Relaxed structures: In0.375Al0.625P/In0.5625Al0.4375P on In0.5625Al0.4375P(001)

Each layer is strained to the substrate's lattice, and an alloy is one quasirandom cell.

Bulk In0.375Al0.625P, strained in its (001) plane (In0.375Al0.625P), relaxed in r2SCAN+rVV10:
{"group": "Pm", "cell": {"a": 8.062, "b": 8.062, "c": 11.047, "beta": 90.0}, "sites": [["Al", "1a", 0.504, 0, 0.0571], ["Al", "1b", 0.5039, 0.5, 0.5673], ["Al", "1b", 0.5041, 0.5, 0.0577], ["Al", "1b", 0.9961, 0.5, 0.0585], ["Al", "2c", 0.2543, 0.2539, 0.8178], ["Al", "2c", 0.7458, 0.2538, 0.3075], ["Al", "2c", 0.7465, 0.2539, 0.8168], ["In", "1a", 0.5049, 0, 0.5674], ["In", "1a", 0.9944, 0, 0.5674], ["In", "1a", 0.9961, 0, 0.0576], ["In", "1b", 0.9946, 0.5, 0.5675], ["In", "2c", 0.2543, 0.2545, 0.3072], ["P", "1a", 0.2495, 0, 0.4375], ["P", "1a", 0.2635, 0, 0.932], ["P", "1a", 0.7362, 0, 0.9271], ["P", "1a", 0.7495, 0, 0.4214], ["P", "1b", 0.2503, 0.5, 0.9419], ["P", "1b", 0.2628, 0.5, 0.4479], ["P", "1b", 0.7356, 0.5, 0.4318], ["P", "1b", 0.7501, 0.5, 0.9373], ["P", "2c", 0.5017, 0.2636, 0.696], ["P", "2c", 0.5127, 0.2501, 0.1748], ["P", "2c", 0.9877, 0.2636, 0.185], ["P", "2c", 0.9992, 0.25, 0.7063]]}

A superlattice of the two layers (26 Al, 22 In and 48 P atoms), relaxed in r2SCAN:
96
Lattice="8.0624 0 0 0 8.0624 0 0 0 33.6201" pbc="T T T"
Al 4.046 4.085 0.621
Al 8.048 4.086 0.61
Al 4.045 8.007 0.638
In 8.048 8.003 0.619
P 2.016 4.14 1.9
P 6.047 4.159 1.931
P 5.937 7.943 2.048
P 2.123 7.957 2.016
In 2.051 2.052 3.365
In 6.012 2.054 3.37
Al 2.046 6.012 3.38
Al 6.018 6.013 3.414
P 0.008 6.041 4.655
P 0.002 2.011 4.815
P 4.024 5.93 4.769
P 4.03 2.12 4.929
In 0.003 4.064 6.263
Al 4.029 4.059 6.26
In 0.003 8.02 6.261
In 4.029 8.023 6.261
P 2.126 4.042 7.686
P 5.938 4.043 7.682
P 2.016 8.056 7.801
P 6.047 8.055 7.797
Al 2.047 2.049 9.031
Al 6.017 2.049 9.03
Al 2.047 6.017 9.023
Al 6.017 6.018 9.022
P 0.001 5.934 10.248
P 0.002 2.125 10.294
P 4.03 2.018 10.4
P 4.031 6.045 10.356
Al 0.003 4.058 11.682
Al 4.03 4.059 11.687
In 0.004 8.035 11.687
Al 4.03 8.034 11.689
P 2.019 4.125 12.991
P 6.045 4.121 12.98
P 2.131 7.969 13.095
P 5.934 7.974 13.084
Al 2.052 6.017 14.445
Al 6.015 6.017 14.42
In 2.057 2.045 14.469
In 6.007 2.046 14.463
P 8.05 6.055 15.677
P 4.05 5.934 15.807
P 8.061 1.997 15.907
P 4.034 2.114 16.04
Al 4.048 4.087 17.327
In 8.041 4.093 17.29
In 4.05 7.995 17.345
In 8.04 7.99 17.338
P 2.104 4.157 18.681
P 5.956 4.057 18.76
P 2.011 7.95 18.842
P 6.047 8.047 18.919
In 2.026 2.074 20.147
Al 6.033 2.07 20.124
Al 6.033 6 20.15
Al 2.027 5.997 20.155
P 8.057 5.932 21.437
P 7.943 2.125 21.532
P 4.034 5.942 21.457
P 4.15 2.118 21.552
Al 4.064 4.062 22.905
Al 8.027 4.061 22.901
In 4.068 8.031 22.907
In 8.02 8.029 22.908
P 2.016 4.034 24.15
P 6.045 4.148 24.269
P 2.022 0.005 24.36
P 6.034 7.959 24.481
In 2.035 2.082 25.782
In 6.031 2.079 25.782
In 2.033 5.989 25.784
Al 6.033 5.994 25.784
P 4.147 5.926 27.232
P 7.952 6.017 27.157
P 0.001 2.034 27.268
P 4.034 2.128 27.342
Al 4.068 4.058 28.704
In 4.07 8.029 28.693
In 8.02 8.026 28.705
In 8.021 4.06 28.752
P 2.134 4.141 30.073
P 5.92 4.022 30.204
P 2.017 7.959 30.169
P 6.04 0.011 30.299
In 2.055 2.048 31.528
Al 2.053 6.019 31.504
Al 6.011 6.021 31.52
Al 6.008 2.044 31.573
P 0.003 5.933 32.746
P 7.972 2.121 32.908
P 4.029 6.05 32.868
P 4.123 2.012 33.03
